Relaxed point defects in Mg4CdTe5 (P3m1)

Each is one defect in a periodic cell, named by the atoms that it adds and removes. Nearby atoms may have rearranged, and its site needn't be the most stable one. Unless it was free, the lattice is the bulk crystal's, which may come from another functional.

One Cd vacancy (Cd7Mg32Te40, net moment 1.3 μB), relaxed in r2SCAN+rVV10:
79
Lattice="-9.1393 0 0 4.5697 -7.9149 0 0 0 37.2344" pbc="T T T"
Te -4.57 -5.277 0.873
Te 0 -5.278 0.873
Te -6.853 -1.319 0.873
Te -2.286 -1.319 0.873
Mg -4.57 -5.277 3.669
Mg 0 -5.277 3.669
Mg -6.854 -1.319 3.669
Mg -2.285 -1.319 3.669
Te -2.285 -3.957 4.592
Te 2.285 -3.957 4.592
Te -4.57 0 4.591
Te 0 0 4.592
Mg -2.285 -3.958 7.388
Mg 2.285 -3.958 7.388
Mg -4.57 0 7.387
Mg 0 0 7.388
Te -4.57 -5.277 8.311
Te 0 -5.277 8.31
Te -6.854 -1.319 8.31
Te -2.285 -1.319 8.31
Mg -4.57 -5.277 11.108
Mg 0 -5.279 11.106
Mg -6.853 -1.318 11.106
Mg -2.287 -1.318 11.106
Te -2.284 -3.957 12.027
Te 2.284 -3.957 12.027
Te -4.57 0 12.037
Te 0 -0.001 12.027
Mg -2.281 -3.955 14.824
Mg 2.281 -3.955 14.824
Mg -4.57 0 14.838
Mg 0 -0.005 14.824
Te -4.57 -5.277 15.714
Te 0 -5.274 15.741
Te -6.857 -1.32 15.741
Te -2.283 -1.32 15.741
Cd -4.57 -5.277 18.535
Cd 0 -5.266 18.572
Cd -6.864 -1.325 18.572
Cd -2.275 -1.325 18.572
Te -4.57 0 19.547
Te -4.57 -7.901 19.577
Te -6.842 -3.964 19.577
Te -2.297 -3.964 19.577
Mg -4.57 -7.823 22.4
Mg -6.775 -4.003 22.4
Mg -2.364 -4.003 22.4
Mg -4.57 0 22.355
Te 0 -5.268 23.19
Te -6.862 -1.324 23.19
Te -2.277 -1.324 23.19
Te -4.57 -5.277 23.481
Cd 0 -5.248 26.014
Cd -6.879 -1.333 26.014
Cd -2.26 -1.333 26.014
Te -4.57 -7.811 26.923
Te -6.765 -4.009 26.923
Te -2.374 -4.009 26.923
Te -4.57 0 26.989
Mg -4.57 -7.91 29.728
Mg -6.851 -3.96 29.728
Mg -2.289 -3.96 29.728
Mg -4.57 0 29.782
Te -4.57 -5.277 30.678
Te 0 -5.269 30.665
Te -6.861 -1.323 30.665
Te -2.278 -1.323 30.665
Mg -4.57 -5.277 33.47
Mg 0 -5.274 33.463
Mg -6.857 -1.32 33.463
Mg -2.283 -1.32 33.463
Te -2.284 -3.957 34.39
Te 2.284 -3.957 34.39
Te -4.57 0 34.383
Te 0 -0.001 34.39
Mg -2.284 -3.957 37.186
Mg 2.284 -3.957 37.186
Mg -4.57 0 37.18
Mg 0 -0.001 37.186
